Lu4N2S2Se (C2/m)

This crystal was derived from Y4N2S2Se (C2/m; itself a constructed crystal) by replacing Y by Lu.

Our DFT code relaxed the cell in HSE06, with our DFT code's soft PAW datasets, plane waves to 420 eV, Gaussian smearing of 0.1 eV. That geometry also served for r2SCAN+SOC (our DFT code). A copy was also relaxed with r2SCAN (our DFT code).

Computing times, on virtual CPUs of a shared AMD EPYC server
Method | k-points | One run
HSE06 (our DFT code) | 9×9×9 | 2.7 min on 16 CPUs
HSE06 (VASP) | 4×4×4 | not given
r2SCAN (our DFT code) | 9×9×9 | 2.7 min on 2 CPUs
r2SCAN+SOC (our DFT code) | 9×9×9 | 7.4 min on 8 CPUs
TASK (VASP) | 9×9×9 | not given
DSH+SOC (our DFT code) | 5×5×5 | 11 min on 16 CPUs
One run is the wall time to compute the 9-atom cell from scratch, at fixed geometry with those k-points, plus any analysis of its bands, orbitals and charges, which differs between methods. One run of DSH+SOC (our DFT code) leaves out the run for its permittivity. Semilocal runs correct the energies, forces and stresses of HSE06 (VASP) for a coarse k-mesh, and a single run's time leaves them out.

The formation energy's elemental references include the S8 molecule.

The crystal is monoclinic (C2/m). Its primitive cell in POSCAR format:
Lu4N2S2Se
1.0
0 -3.757 0
-6.3477 1.8785 -0.0396
-0.3121 1.8785 -7.7594
N S Se Lu
2 2 1 4
Direct
0.642 0.9188 0.3653
0.358 0.0812 0.6347
0.8226 0.43 0.2151
0.1774 0.57 0.7849
0 0 0
0.7621 0.8789 0.6452
0.2379 0.1211 0.3548
0.5625 0.2814 0.8437
0.4375 0.7186 0.1563

At 0 K, the machine-learned potential PET-OMat-S finds no imaginary vibration in a supercell of 36 atoms.

Property | Method and value
Band gap (eV) | HSE06 gives 2.36, r2SCAN gives 1.74, r2SCAN+SOC gives 1.74
Formation energy (eV/atom) | HSE06 gives −2.028, r2SCAN gives −2.147
Volume per atom (Å³) | HSE06 gives 20.56, r2SCAN gives 20.31
Harmonic-mean electron mass (m_e) | r2SCAN gives 1.115
Harmonic-mean hole mass (m_e) | r2SCAN gives 0.56

In HSE06 the gap is indirect; the valence edge is mainly N p and Se p; the conduction edge is mainly Lu d. PBEsol in our DFT code disagrees on the harmonic-mean electron mass, giving 0.801 m_e.